Relaxed structures: amorphous SiO2/HfO2 with an oxide layer of 75% Ga and 25% Lu

Each slab has the added oxide between SiO2 below and HfO2 above. Learned potentials melted, quenched and relaxed it. DFT then relaxed only its middle, for up to 12 steps.

A slab (Ga6Hf24Lu2O108Si24), relaxed in r2SCAN:
164
Lattice="10.5 0 0 0 10.5 0 0 0 29" pbc="T T F"
O 1.267 0.123 5.434
O 0.49 7.967 5.538
O 6.557 0.323 5.628
O 2.345 2.781 5.606
O 3.813 0.568 5.746
O 9.202 10.196 5.675
O 9.549 5.747 5.926
O 5.148 8.707 6.035
Si 0.176 9.542 6.006
Si 2.338 1.19 6.063
O 1.743 5.409 6.091
O 7.135 4.186 6.252
O 4.388 4.452 6.319
Si 0.481 6.482 6.324
O 7.004 6.656 6.347
Si 5.132 10.328 6.291
Si 2.765 4.144 6.461
Si 8.097 5.47 6.627
Si 7.849 10.387 6.559
Si 6.256 7.944 6.966
Si 5.749 4.013 7.142
O 7.51 8.94 7.23
O 1.971 1.234 7.647
O 0.181 9.492 7.62
O 5.652 2.505 7.696
O 7.8 0.941 7.821
O 5.297 0.058 7.917
O 0.517 6.892 7.898
O 2.685 3.723 8.031
O 8.501 5.274 8.203
O 5.387 7.601 8.297
Si 6.307 1.23 8.468
O 5.978 4.854 8.533
Si 0.326 8.301 8.688
Si 2.272 2.344 8.777
Si 5.598 6.289 9.236
O 0.897 2.823 9.585
O 9.486 8.503 9.566
O 1.584 8.287 9.7
Si 8.143 5.373 9.784
O 3.208 1.682 9.926
O 6.43 1.639 10.033
O 6.985 6.497 10.027
O 4.353 5.972 10.195
O 7.76 3.941 10.415
O 9.328 6.155 10.627
Si 1.177 3.445 11.046
O 2.547 4.335 10.969
Si 9.27 7.781 10.972
Si 6.688 2.894 11.066
O 5.247 3.682 11.329
Si 4.055 4.791 11.28
Si 1.591 8.559 11.305
O 1.466 10.108 11.542
Ga 2.738 0.915 11.553
O 8.102 8.512 11.786
O 10.456 4.103 11.862
O 0.194 7.778 11.893
O 2.904 7.878 11.944
O 1.547 2.275 12.137
O 5.632 7.64 12.139
O 7.383 2.316 12.409
O 3.946 5.613 12.716
Si 4.188 7.282 12.719
Si 7.142 7.649 12.832
O 7.913 6.25 12.886
O 3.726 0.566 13.014
Lu 9.953 5.802 13.063
Ga 0.695 3.035 13.633
Si 7.895 2.224 13.962
O 9.572 2.131 14.132
O 1.071 4.762 14.139
O 4.053 7.548 14.301
O 6.954 8.354 14.265
Ga 2.876 0.628 14.583
O 7.28 0.939 14.719
O 7.312 3.522 14.699
O 1.7 2.16 14.929
Lu 2.785 5.837 14.902
O 9.031 5.36 15.149
O 1.135 7.154 15.139
O 1.314 10.197 15.129
O 6.178 5.803 15.154
Si 7.445 4.892 15.555
Hf 5.699 7.738 15.668
O 4.093 1.408 15.845
Hf 10.481 1.262 16.038
Ga 0.821 8.754 16.148
O 5.13 9.576 16.12
Ga 10.343 6.132 16.163
Hf 6.111 0.744 16.301
O 3.228 4.394 16.333
O 9.658 7.818 16.461
Ga 2.942 2.601 16.612
O 9.001 2.158 16.91
O 3.674 6.969 17.009
O 7.412 4.676 17.16
O 1.276 2.051 17.347
O 6.865 7.364 17.285
O 10.183 10.114 17.253
O 0.98 5.641 17.517
O 6.296 2.235 17.72
O 2.017 9.081 17.669
O 7.226 10.036 17.683
Hf 8.547 8.425 18.033
Hf 3.2 5.183 18.232
Si 3.187 8.052 18.182
O 3.385 3.018 18.479
O 8.902 6.316 18.636
Hf 6.918 5.852 18.721
Hf 8.488 2.53 18.778
O 5.018 5.019 18.924
O 4.467 8.707 18.857
O 10.042 3.916 19.217
Hf 0.647 10.071 19.159
O 10.072 1.27 19.347
Hf 1.211 2.663 19.313
O 2.422 7.073 19.27
O 10.266 8.259 19.309
Hf 5.338 2.72 19.369
Hf 0.22 6.008 19.35
Hf 5.997 9.879 19.371
O 4.764 0.889 19.585
O 7.32 4.057 19.724
O 7.303 8.089 19.727
O 2.062 0.846 19.819
O 7.402 1.08 19.834
O 1.961 4.567 19.791
O 0.897 2.67 21.414
O 6.143 2.676 21.419
O 0.889 6.174 21.418
O 6.141 6.17 21.404
O 0.89 9.664 21.42
O 6.144 9.665 21.413
O 3.421 2.668 21.613
O 8.67 2.672 21.607
O 3.415 6.169 21.606
O 8.668 6.172 21.617
O 3.418 9.668 21.607
O 8.669 9.673 21.62
Hf 2.306 0.918 21.899
Hf 7.557 0.922 21.903
Hf 2.305 4.419 21.897
Hf 7.554 4.422 21.898
Hf 2.3 7.919 21.901
Hf 7.556 7.921 21.898
Hf 4.889 2.669 23.002
Hf 10.141 2.672 22.996
Hf 4.891 6.169 22.989
Hf 10.139 6.171 23.005
Hf 4.889 9.666 22.995
Hf 10.141 9.67 23.007
O 0.934 0.921 23.369
O 3.743 0.917 23.426
O 6.183 0.918 23.37
O 8.994 0.928 23.431
O 0.934 4.422 23.369
O 3.743 4.42 23.423
O 6.183 4.426 23.37
O 8.992 4.42 23.427
O 0.933 7.921 23.379
O 3.742 7.919 23.422
O 6.182 7.916 23.366
O 8.991 7.922 23.432

A slab (Ga6Hf24Lu2O108Si24), relaxed in r2SCAN:
164
Lattice="10.5 0 0 0 10.5 0 0 0 29" pbc="T T F"
O 7.506 3.908 5.373
O 5.923 6.235 5.563
O 10.264 2.8 5.651
Si 6.281 4.722 6.135
Si 8.931 3.667 6.16
O 4.933 3.802 6.207
O 3.517 6.931 6.192
O 5.306 8.948 6.205
O 1.143 0.468 6.281
O 2.437 2.69 6.287
Si 5.055 7.336 6.429
O 4.754 1.205 6.499
O 9.44 5.187 6.47
Si 0.943 2.064 6.566
O 1.452 8.335 6.687
Si 3.985 2.627 6.836
O 1.377 5.684 7.012
Si 2.263 7.018 7.195
Si 4.836 10.209 7.164
Si 1.723 9.815 7.266
O 8.547 2.899 7.542
O 6.855 5.044 7.624
O 3.308 9.922 7.591
Si 10.419 5.594 7.691
O 5.298 7.05 8.016
O 0.447 2.175 8.136
O 3.798 2.827 8.44
O 10.167 6.987 8.467
O 5.816 10.239 8.469
Si 6.586 6.3 8.608
Si 9.658 3 8.721
O 7.691 7.498 8.673
O 1.031 9.946 8.688
O 2.628 7.058 8.776
O 10.247 4.505 8.873
Si 9.091 7.484 9.569
Si 3.718 2.624 10.043
O 9.54 8.977 9.955
Si 5.124 10.266 9.964
O 9.181 2.27 10.052
O 6.257 5.776 10.086
O 4.19 8.958 10.121
Si 0.563 9.485 10.149
Si 3.105 7.758 10.155
O 4.287 1.125 10.258
O 4.521 3.891 10.616
O 1.722 8.474 10.737
O 2.291 2.693 10.863
O 3.826 6.517 10.932
O 9.245 6.636 10.936
Si 4.999 5.374 11.018
O 0.307 0.27 11.139
O 6.3 10.237 11.054
Si 9.683 1.46 11.352
O 8.366 0.93 12.069
Si 6.813 0.563 12.337
O 0.029 2.483 12.29
Si 1.669 2.482 12.353
O 5.583 5.21 12.518
Si 9.898 6.707 12.474
O 0.746 5.718 12.566
O 5.944 1.844 12.731
O 10.387 8.17 12.895
O 2.196 1.175 13.136
O 8.769 6.008 13.392
O 2.039 3.648 13.496
O 3.289 5.855 13.497
O 6.708 9.974 13.592
Si 1.784 5.306 13.721
Si 4.825 5.561 13.904
Lu 0.807 9.839 13.879
O 2.872 9.018 14.349
O 9.276 10.351 14.342
Ga 5.888 2.654 14.373
O 5.398 6.901 14.545
O 7.699 3.081 14.601
Ga 8.657 4.715 14.61
Si 7.811 9.868 14.804
Ga 4.307 10.062 14.795
O 4.337 1.423 14.918
O 4.963 4.247 14.925
Ga 2.502 2.041 14.961
O 10.291 3.95 15.177
O 1.494 5.994 15.207
O 0.961 1.151 15.421
Lu 9.399 1.834 15.505
Ga 2.223 7.735 15.636
O 7.682 8.537 15.735
O 7.507 0.573 15.874
Ga 6.582 7.032 15.879
O 0.724 8.83 15.909
O 7.714 5.536 15.996
O 5.095 9.296 16.163
O 2.642 3.366 16.271
Hf 0.756 4.359 16.949
O 9.24 3.176 17.333
Hf 4.192 4.384 17.264
O 5.579 6.19 17.304
O 3.003 7.994 17.269
O 9.584 0.65 17.468
O 6.105 3.563 17.568
O 2.46 5.419 17.638
O 9.825 5.683 17.638
O 2.53 0.202 17.721
Hf 0.599 9.741 17.669
Hf 7.663 10.06 17.696
O 5.876 0.696 17.816
Hf 7.87 4.573 17.822
Hf 4.362 9.643 18
O 9.193 8.723 18.173
O 6.386 8.687 18.363
O 0.926 2.969 18.56
O 3.994 2.993 18.738
Hf 2.56 6.909 19.041
O 0.979 8.252 18.981
Hf 2.454 1.682 19.119
Hf 9.525 1.974 19.076
Hf 5.935 2.119 19.113
Hf 9.777 7.036 19.11
Hf 5.798 6.997 19.165
O 7.81 3.16 19.409
O 7.754 6.039 19.372
O 7.87 0.586 19.498
O 4.282 5.641 19.536
O 4.161 8.232 19.451
O 0.674 0.586 19.583
O 4.235 0.594 19.656
O 0.845 5.84 19.689
O 2.521 1.72 21.242
O 6.022 1.724 21.242
O 9.522 1.719 21.244
O 2.52 6.968 21.226
O 6.018 6.972 21.226
O 9.524 6.968 21.23
O 2.521 4.438 21.427
O 6.023 4.443 21.429
O 9.525 4.438 21.425
O 2.52 9.693 21.434
O 6.022 9.697 21.437
O 9.52 9.693 21.433
Hf 0.771 0.307 21.725
Hf 4.271 0.307 21.724
Hf 7.772 0.308 21.727
Hf 0.773 5.555 21.708
Hf 4.271 5.554 21.708
Hf 7.774 5.554 21.706
Hf 2.522 2.97 22.825
Hf 6.023 2.972 22.824
Hf 9.524 2.972 22.824
Hf 2.52 8.214 22.816
Hf 6.02 8.215 22.816
Hf 9.521 8.216 22.817
O 0.774 1.673 23.201
O 4.272 1.673 23.2
O 7.772 1.675 23.201
O 0.771 4.117 23.243
O 4.271 4.115 23.241
O 7.775 4.117 23.239
O 0.774 6.919 23.185
O 4.269 6.917 23.183
O 7.769 6.92 23.179
O 0.769 9.36 23.247
O 4.269 9.359 23.245
O 7.772 9.361 23.248

A slab (Ga6Hf24Lu2O108Si24), relaxed in r2SCAN:
164
Lattice="10.5 0 0 0 10.5 0 0 0 29" pbc="T T F"
O 0.204 5.249 5.422
O 2.096 7.242 5.555
O 9.776 2.42 5.676
O 7.091 1.838 5.822
O 10 7.893 5.777
O 7.37 8.236 5.76
O 4.869 7.239 5.891
O 8.949 10.359 5.886
Si 0.604 6.722 6.042
Si 8.625 1.405 6.308
Si 10.411 3.842 6.258
O 4.255 3.054 6.427
Si 3.409 7.758 6.399
Si 8.78 8.806 6.358
O 3.461 9.398 6.424
Si 6.324 7.329 6.612
Si 5.748 2.313 6.709
O 1.421 3.504 6.841
O 7.015 5.874 6.802
O 5.224 0.851 7.231
O 9.135 4.276 7.171
Si 2.862 2.906 7.348
O 2.651 1.291 7.418
Si 3.783 0.12 7.455
O 6.499 3.457 7.581
Si 7.624 4.631 7.625
O 0.657 6.54 7.659
O 3.221 7.095 7.878
O 8.755 1.414 7.951
O 8.639 8.682 8.007
O 6.136 8.044 8.076
Si 1.826 6.92 8.701
O 3.176 3.6 8.807
O 3.758 9.966 8.916
Si 7.291 8.768 8.966
O 7.843 4.937 9.189
O 7.026 10.352 9.214
Si 8.227 0.981 9.431
O 1.742 8.316 9.534
O 1.988 5.748 9.767
O 7.894 2.425 10.06
Si 3.113 9.046 10.062
Si 2.61 4.317 10.157
O 7.072 7.934 10.349
O 9.252 0.291 10.541
Si 7.85 3.983 10.477
O 4.261 7.996 10.492
O 1.401 3.523 10.858
O 3.871 4.521 11.167
O 9.094 4.615 11.324
Si 5.685 7.831 11.275
O 2.626 10 11.273
O 6.507 4.02 11.36
Si 5.233 4.788 11.995
O 5.595 6.363 11.995
Si 9.506 0.594 12.133
O 0.637 1.045 12.293
O 5.818 9.031 12.297
O 3.006 1.917 12.445
Si 2.26 0.476 12.462
O 8.56 1.747 12.645
Ga 1.165 3.041 12.551
Si 9.431 5.089 12.826
O 0.024 6.276 13.037
O 9.171 9.795 13.144
O 5.105 4.01 13.448
O 10.119 3.756 13.506
O 7.996 5.181 13.602
O 2.353 7.654 13.569
Ga 3.676 2.963 13.902
Lu 6.834 9.599 13.948
O 2.443 10.343 13.915
Lu 7.642 2.901 14.075
O 1.976 3.652 14.089
Si 0.994 7.035 14.16
O 6.549 1.217 14.627
Ga 3.39 8.661 14.703
Si 9.745 9.607 14.745
O 6.751 7.553 14.805
O 0.057 8.224 14.766
O 0.071 0.433 15.02
O 4.967 9.588 14.981
Ga 7.859 6.008 15.291
O 3.749 1.853 15.363
O 1.482 5.992 15.35
Hf 0.275 4.135 15.601
O 8.415 9.473 15.692
Hf 1.873 0.723 15.813
Ga 5.174 0.781 15.763
O 8.917 3.067 15.809
O 4.098 7.069 15.788
O 9.502 5.672 15.851
Si 5.715 7.125 16.034
O 2.615 9.373 16.247
O 6.357 5.666 16.307
O 1.354 2.571 16.429
Hf 2.484 6.259 17.201
O 6.147 8.085 17.338
O 5.926 0.445 17.41
Ga 8.081 2.677 17.444
O 6.425 3.367 17.436
O 0.836 0.277 17.619
O 1.055 4.67 17.589
O 1.127 7.742 17.719
Hf 7.59 9.677 17.676
O 8.521 0.906 17.792
O 3.233 0.976 17.804
O 3.675 4.678 17.865
Hf 2.5 2.941 18.121
Hf 2.45 9.421 18.268
O 3.544 7.515 18.375
O 9.352 2.902 18.8
O 9.171 9.289 18.866
Hf 5.488 4.135 18.994
O 9.181 6.116 19.038
Hf 10.169 0.798 19.064
Hf 5.02 0.933 19.212
Hf 10.34 4.577 19.278
Hf 10.372 7.685 19.262
Hf 5.266 7.91 19.26
O 4.042 2.709 19.414
O 4.029 9.661 19.509
O 1.209 2.547 19.594
O 6.063 6.048 19.591
O 6.565 9.543 19.566
O 6.478 2.428 19.763
O 1.234 6.068 19.766
O 1.092 9.536 19.765
O 0.011 0.801 21.336
O 5.259 0.8 21.337
O 0.01 4.299 21.333
O 5.259 4.3 21.339
O 0.009 7.806 21.335
O 5.26 7.799 21.335
O 2.539 0.804 21.53
O 7.789 0.798 21.536
O 2.538 4.303 21.532
O 7.787 4.297 21.532
O 2.538 7.805 21.527
O 7.788 7.801 21.534
Hf 6.673 2.547 21.822
Hf 1.424 2.553 21.818
Hf 6.674 6.049 21.82
Hf 1.424 6.055 21.816
Hf 6.673 9.55 21.821
Hf 1.421 9.555 21.816
Hf 4.007 0.801 22.922
Hf 9.261 0.799 22.924
Hf 4.01 4.302 22.923
Hf 9.261 4.298 22.919
Hf 4.008 7.803 22.919
Hf 9.26 7.802 22.922
O 5.304 2.55 23.295
O 0.055 2.553 23.292
O 2.862 2.554 23.347
O 8.114 2.55 23.349
O 8.116 6.049 23.344
O 0.056 6.054 23.289
O 2.864 6.055 23.343
O 5.306 6.054 23.295
O 5.298 9.55 23.289
O 0.052 9.555 23.291
O 2.857 9.554 23.346
O 8.109 9.55 23.354

A slab (Ga6Hf24Lu2O108Si24), relaxed in r2SCAN:
164
Lattice="10.5 0 0 0 10.5 0 0 0 29" pbc="T T F"
O 7.592 0.254 5.441
O 5.003 0.852 5.431
O 8.409 8.034 5.446
O 2.281 0.068 5.718
O 10.147 10.115 5.667
O 7.334 5.437 5.818
O 4.732 4.597 5.881
O 6.743 2.852 5.987
Si 8.635 9.6 5.969
Si 6.46 1.243 6.101
Si 3.574 0.929 6.23
O 3.147 2.494 6.184
O 2.041 4.934 6.155
O 9.927 5.965 6.251
Si 8.407 6.592 6.277
Si 6.264 4.363 6.436
Si 3.355 4.049 6.569
Si 0.918 10.482 6.616
Si 0.693 5.272 7.022
O 0.814 1.424 7.338
O 8.428 9.501 7.578
O 3.861 0.274 7.705
O 6.341 0.931 7.694
O 0.218 3.897 7.687
O 7.872 6.981 7.769
O 0.94 9.397 7.82
O 5.873 8.886 7.885
O 6.105 4.55 8.068
O 3.555 4.084 8.195
O 1.153 6.205 8.25
Si 7.405 8.448 8.273
Si 5.293 10.36 8.346
Si 0.314 2.493 8.428
O 9.287 2.164 8.821
Si 4.897 4.13 9.109
Si 0.546 9.636 9.421
O 1.332 2.466 9.739
Si 1.081 6.685 9.8
O 5.605 2.914 9.874
O 0.398 8.13 9.94
O 7.349 8.403 9.882
O 9.709 10.436 9.9
O 5.314 10.193 9.989
O 1.845 10.37 10.054
Si 8.809 1.321 10.154
O 4.696 5.284 10.203
O 7.213 1.084 10.277
O 2.56 6.732 10.444
O 3.853 1.498 10.531
Si 2.275 1.31 10.647
Si 5.559 1.515 10.683
O 0.097 5.769 10.762
Si 6.084 8.849 10.771
O 4.939 7.767 10.978
Si 4.007 6.417 11.11
O 9.259 2.144 11.452
Lu 0.421 3.168 12.005
O 1.741 1.65 12.103
O 6.705 9.421 12.117
O 5.735 1.363 12.307
Si 0.02 5.988 12.412
O 3.959 5.978 12.65
O 1.326 5.045 12.795
O 9.131 5.205 12.883
Si 6.667 0.264 13.02
O 10.406 7.428 13.068
O 8.11 0.763 13.567
O 3.627 3.036 13.709
Ga 3.111 4.766 13.708
O 3.302 0.221 13.829
O 10.457 3.043 14.209
Ga 8.745 2.322 14.385
Si 8.328 5.256 14.352
O 6.135 10.131 14.433
Si 3.282 1.699 14.529
O 7.126 6.372 14.502
O 7.716 3.78 14.573
Ga 10.439 7.365 14.908
Ga 4.403 9.94 15.019
O 1.697 7.647 15.171
O 1.833 4.642 15.326
O 1.917 1.937 15.388
O 4.178 5.495 15.406
Si 0.993 3.246 15.482
O 9.522 5.643 15.454
Ga 5.622 6.656 15.45
Lu 7.991 10.057 15.583
O 4.392 1.303 15.748
O 4.621 8.275 15.752
O 9.406 8.557 15.82
O 9.061 1.323 15.893
Ga 2.529 6.321 15.921
O 0.362 3.274 16.994
O 5.735 6.591 17.395
O 5.736 10.166 17.494
O 3.209 3.236 17.641
O 5.707 3.218 17.578
O 3.159 6.631 17.64
O 0.457 6.743 17.551
O 3.218 10.142 17.649
O 8.51 3.287 17.745
O 8.427 6.732 17.692
O 8.362 10.15 17.689
O 0.358 10.216 17.668
Hf 9.652 1.448 17.84
Hf 4.498 1.471 17.823
Hf 9.639 5.062 17.75
Hf 4.534 4.851 17.93
Hf 4.489 8.501 17.895
Hf 9.76 8.451 17.934
Hf 1.893 3.226 19.143
Hf 7.087 3.205 19.139
Hf 1.81 10.234 19.092
O 0.709 1.62 19.189
O 0.672 4.86 19.155
Hf 1.772 6.704 19.168
Hf 7.101 6.682 19.157
Hf 7.019 10.188 19.18
O 5.942 1.436 19.325
O 5.923 8.397 19.321
O 5.93 4.969 19.387
O 0.718 8.445 19.411
O 3.228 1.445 19.55
O 8.464 1.419 19.562
O 3.242 4.962 19.587
O 8.482 5.015 19.581
O 3.224 8.388 19.554
O 8.466 8.456 19.609
O 2.082 3.2 21.247
O 2.078 10.195 21.247
O 7.331 3.203 21.258
O 2.08 6.704 21.251
O 7.327 6.706 21.264
O 7.325 10.199 21.26
O 4.611 3.199 21.448
O 4.61 6.699 21.445
O 9.858 3.201 21.452
O 9.856 6.701 21.452
O 4.607 10.197 21.453
O 9.854 10.196 21.456
Hf 3.498 1.447 21.73
Hf 8.746 1.448 21.741
Hf 3.496 4.948 21.73
Hf 8.744 4.949 21.744
Hf 3.493 8.447 21.733
Hf 8.74 8.449 21.746
Hf 0.836 3.197 22.835
Hf 6.081 3.197 22.841
Hf 0.831 6.697 22.837
Hf 6.075 6.698 22.845
Hf 0.834 10.195 22.837
Hf 6.079 10.197 22.845
O 2.129 1.445 23.201
O 7.376 1.45 23.213
O 2.129 4.944 23.204
O 7.375 4.946 23.219
O 2.129 8.45 23.211
O 7.375 8.453 23.224
O 4.934 1.449 23.264
O 10.189 1.449 23.264
O 4.932 4.951 23.261
O 10.188 4.951 23.266
O 4.932 8.445 23.264
O 10.187 8.445 23.268

A slab (Ga6Hf24Lu2O108Si24), relaxed in r2SCAN:
164
Lattice="10.5 0 0 0 10.5 0 0 0 28" pbc="T T F"
O 1.678 7.81 5.029
O 2.26 10.498 5.262
O 1.025 2.388 5.472
O 1.518 5.007 5.527
O 9.948 6.637 5.494
O 4.038 8.484 5.681
O 7.526 5.428 5.8
Si 1.042 6.544 5.811
Si 2.509 8.99 5.787
Si 2.102 1.363 6.137
O 3.497 2.172 6.127
O 5.747 3.474 6.202
Si 0.705 3.779 6.247
O 9.637 4.157 6.22
O 5.216 6.1 6.162
O 5.687 0.768 6.287
Si 9.001 5.64 6.349
Si 6.244 4.941 6.648
Si 4.978 2.168 6.741
Si 4.938 7.596 6.69
O 6.199 8.6 6.962
O 2.074 9.091 7.34
O 1.365 6.654 7.41
Si 6.011 10.142 7.428
O 1.629 1.094 7.685
O 0.963 3.523 7.849
O 8.922 6.267 7.84
O 7.383 0.137 8.096
O 9.574 1.588 8.145
O 4.189 7.248 8.058
O 6.573 4.87 8.255
Si 1.471 7.997 8.335
O 4.911 2.234 8.384
Si 0.591 2.062 8.489
O 4.709 10.22 8.454
O 10.448 8.305 8.762
Si 8.236 1.189 8.964
Si 6.073 3.399 9.051
Si 9.345 7.151 9.141
O 7.412 2.542 9.184
Si 3.764 7.224 9.631
O 2.187 7.533 9.674
O 8.069 7.882 9.795
O 0.927 2.099 10.062
Si 4.846 9.925 10.063
O 8.83 0.601 10.319
O 10.015 6.182 10.263
O 4.086 5.872 10.403
O 5.661 3.83 10.547
O 4.306 8.473 10.455
O 6.386 9.733 10.513
O 3.201 3.424 10.708
O 3.989 0.549 10.898
Si 1.716 3.021 11.102
Si 7.31 8.477 11.102
Si 4.335 4.494 11.201
O 8.835 4.196 11.549
O 0.939 4.33 11.544
Si 10.065 5.249 11.56
Si 8.397 0.414 11.848
O 6.551 7.361 11.92
O 7.035 1.21 12.135
O 8.341 9.319 12.101
Si 3.234 0.716 12.315
O 1.985 1.923 12.386
O 9.541 1.289 12.696
O 2.405 9.91 12.706
O 4.382 4.684 12.807
Ga 8.874 3.099 12.944
O 10.132 6.015 12.991
O 4.278 1.29 13.422
O 3.564 7.611 13.463
Ga 6.134 1.683 13.618
Lu 5.443 6.833 13.608
Ga 0.522 1.628 13.794
Si 2.634 8.807 13.935
O 7.404 2.995 13.96
O 10.41 3.361 14.069
O 1.204 8.272 14.479
O 6.246 0.245 14.905
Lu 3.609 4.125 14.895
Hf 10.377 5.453 14.852
O 6.569 8.102 14.915
O 3.452 9.715 15.02
O 8.743 9.848 15.009
O 0.822 0.449 15.061
O 5.307 2.717 15.278
O 5.129 5.532 15.392
Ga 10.275 8.894 15.371
Si 7.2 9.471 15.351
O 8.518 4.871 15.534
O 1.79 5.345 15.478
Hf 4.35 0.801 15.694
Ga 7.089 3.518 15.68
O 2.773 2.096 15.818
O 9.751 7.116 16.012
Hf 1.538 0.882 16.937
O 7.463 2.091 16.905
O 7.27 9.712 17.031
O 10.319 1.992 17.131
O 10.493 9.775 17.136
O 3.442 4.571 17.249
O 6.83 4.502 17.276
O 10.497 4.85 17.33
O 3.443 0.055 17.399
Ga 1.762 5.625 17.421
Hf 5.15 5.824 17.358
Hf 8.578 5.859 17.396
Hf 8.777 0.756 17.534
O 6.81 6.97 17.703
O 4.14 7.455 17.669
O 1.583 7.337 18.167
O 1.83 2.182 18.565
O 5.168 2.175 18.578
Hf 10.487 3.341 18.72
O 8.976 7.406 18.742
Hf 0.127 8.517 18.747
Hf 7.149 8.615 18.738
Hf 3.497 8.973 18.661
Hf 6.935 3.116 18.765
Hf 3.53 3.261 18.812
O 8.723 2.049 19.102
O 8.687 4.616 19.132
O 1.733 4.642 19.226
O 5.205 4.716 19.232
O 5.343 9.557 19.214
O 1.679 9.856 19.224
O 8.742 9.92 19.177
O 0.001 8.711 20.847
O 3.501 8.706 20.848
O 6.998 8.708 20.849
O 0.001 3.457 20.863
O 3.499 3.455 20.86
O 7.001 3.456 20.861
O 0 0.737 21.045
O 3.499 0.732 21.043
O 7 0.732 21.047
O 0.001 5.982 21.043
O 3.501 5.979 21.054
O 7.001 5.98 21.053
Hf 1.749 4.865 21.343
Hf 5.25 4.866 21.345
Hf 8.751 4.865 21.345
Hf 1.749 10.117 21.33
Hf 5.249 10.116 21.329
Hf 8.75 10.119 21.33
Hf 0 2.199 22.443
Hf 3.5 2.198 22.439
Hf 7 2.198 22.441
Hf 0.001 7.453 22.43
Hf 3.501 7.454 22.436
Hf 7.001 7.455 22.435
O 1.751 3.491 22.816
O 5.249 3.491 22.814
O 8.749 3.491 22.817
O 1.749 8.744 22.801
O 5.248 8.745 22.802
O 8.747 8.744 22.799
O 1.75 1.049 22.861
O 5.248 1.049 22.859
O 8.75 1.049 22.863
O 1.746 6.304 22.865
O 5.251 6.304 22.868
O 8.754 6.305 22.865

A slab (Ga6Hf24Lu2O108Si24), relaxed in r2SCAN:
164
Lattice="10.5 0 0 0 10.5 0 0 0 29" pbc="T T F"
O 0.426 2.668 5.348
O 5.72 2.302 5.413
O 3.056 2.138 5.47
O 8.345 2.953 5.501
O 6.562 4.777 5.979
Si 6.883 3.196 6.108
Si 9.728 3.36 6.209
Si 4.426 1.811 6.261
Si 1.737 2.535 6.304
O 10.031 4.957 6.334
O 4.343 6.039 6.303
O 3.531 8.483 6.381
O 1.696 6.511 6.482
O 4.562 0.267 6.638
Si 3.181 6.99 6.883
Si 5.746 5.693 7.028
O 1.871 3.975 7.072
Si 0.891 5.282 7.174
O 1.403 1.349 7.38
O 6.633 6.939 7.516
Si 4.098 9.515 7.504
O 4.299 2.592 7.684
O 6.863 2.815 7.703
O 9.836 2.84 7.763
O 9.449 0.381 8.238
Si 0.095 1.511 8.336
O 5.412 4.876 8.389
O 5.341 8.984 8.393
Si 5.512 3.273 8.503
O 3.284 7.019 8.518
O 7.892 8.933 8.565
O 0.522 5.616 8.712
Si 6.588 8.017 8.72
O 2.936 9.624 8.656
Si 8.593 10.142 9.426
Si 2.795 8.222 9.521
O 0.518 1.627 9.906
O 1.258 7.817 9.873
O 5.213 2.823 10.013
Si 0.808 6.263 10.159
O 6.419 7.425 10.168
O 7.735 0.765 10.287
O 3.034 1.187 10.334
O 9.385 9.464 10.655
O 3.829 8.127 10.769
Si 4.383 1.779 10.929
O 9.876 5.98 10.856
Si 1.556 1.024 10.996
Si 5.154 7.266 11.171
O 1.948 5.798 11.267
O 1.272 9.964 11.34
O 5.441 0.637 11.357
O 5.02 5.726 11.452
Si 6.974 1.245 11.66
Si 10.363 9.349 11.927
O 6.929 2.799 12.051
O 3.939 2.666 12.257
O 1.551 1.821 12.416
Si 9.737 6.287 12.443
O 10.118 7.867 12.493
O 5.734 8.013 12.515
Lu 5.419 4.18 12.729
Si 1.943 5.962 12.924
O 8.257 5.966 12.964
O 7.222 0.526 13.131
O 0.396 5.471 13.269
O 10.098 10.254 13.254
Si 2.892 1.841 13.357
O 3.649 0.461 13.525
Ga 6.915 7.01 13.52
O 3.283 5.266 13.583
O 1.991 7.453 13.579
Lu 5.315 9.755 13.798
O 5.866 5.729 14.41
Ga 6.987 1.696 14.585
O 2.725 2.719 14.681
O 5.641 3.07 14.716
O 7.252 8.346 14.681
Ga 4.135 6.434 14.846
Si 10.448 10.072 14.833
O 4.146 8.335 14.874
O 1.519 10.252 15.22
O 10.207 8.473 15.3
O 8.161 2.874 15.392
Hf 2.129 8.238 15.409
O 6.063 0.38 15.559
O 9.405 0.465 15.658
Ga 7.032 4.381 15.714
O 8.224 5.833 16.148
Hf 8.468 7.859 16.119
Hf 3.942 3.176 16.163
O 2.868 6.564 16.191
O 5.525 4.472 16.797
Hf 9.294 1.933 17.007
O 3.999 1.452 17.128
O 10.439 3.625 17.424
O 7.226 8.892 17.404
Hf 5.856 0.043 17.502
O 2.918 4.231 17.473
O 1.448 8.832 17.46
O 0.714 1.252 17.688
O 4.12 9.409 17.703
O 7.587 1.091 17.751
Hf 2.385 0.212 17.901
O 7.856 3.7 17.859
Hf 9.335 5.224 18.024
O 9.368 7.376 18.026
O 0.882 5.973 18.123
Ga 5.791 5.237 18.434
Si 2.495 5.494 18.554
O 4.232 6.204 18.598
O 7.247 6.244 18.869
Hf 0.659 7.964 19.063
Hf 0.708 2.813 19.201
O 5.636 1.311 19.259
O 9.387 1.905 19.28
Hf 7.436 2.436 19.325
Hf 3.983 8.152 19.292
Hf 7.736 8.157 19.259
O 2.555 1.705 19.371
Ga 4.219 2.436 19.605
O 2.344 6.93 19.602
O 5.703 3.865 19.691
O 5.886 9.027 19.686
O 2.371 9.48 19.698
O 2.248 4.329 19.771
O 9.586 4.452 19.815
O 9.443 9.132 19.774
O 0.626 2.921 21.406
O 4.128 2.921 21.402
O 7.635 2.919 21.406
O 0.625 8.173 21.395
O 4.127 8.174 21.396
O 7.631 8.168 21.398
O 0.625 0.2 21.589
O 4.129 0.2 21.591
O 7.628 0.196 21.587
O 0.624 5.447 21.597
O 4.125 5.446 21.599
O 7.628 5.446 21.598
Hf 2.373 4.332 21.888
Hf 5.876 4.334 21.889
Hf 9.376 4.329 21.892
Hf 2.375 9.585 21.876
Hf 5.877 9.583 21.879
Hf 9.377 9.579 21.875
Hf 0.625 1.664 22.985
Hf 4.128 1.668 22.984
Hf 7.629 1.661 22.985
Hf 0.624 6.921 22.981
Hf 4.124 6.922 22.982
Hf 7.627 6.919 22.984
O 2.373 8.213 23.348
O 2.376 0.518 23.404
O 5.881 0.518 23.407
O 9.375 0.513 23.405
O 2.378 2.959 23.359
O 5.875 2.96 23.359
O 9.377 2.956 23.367
O 2.373 5.772 23.412
O 5.876 5.774 23.411
O 9.374 5.77 23.415
O 5.872 8.214 23.354
O 9.376 8.211 23.354
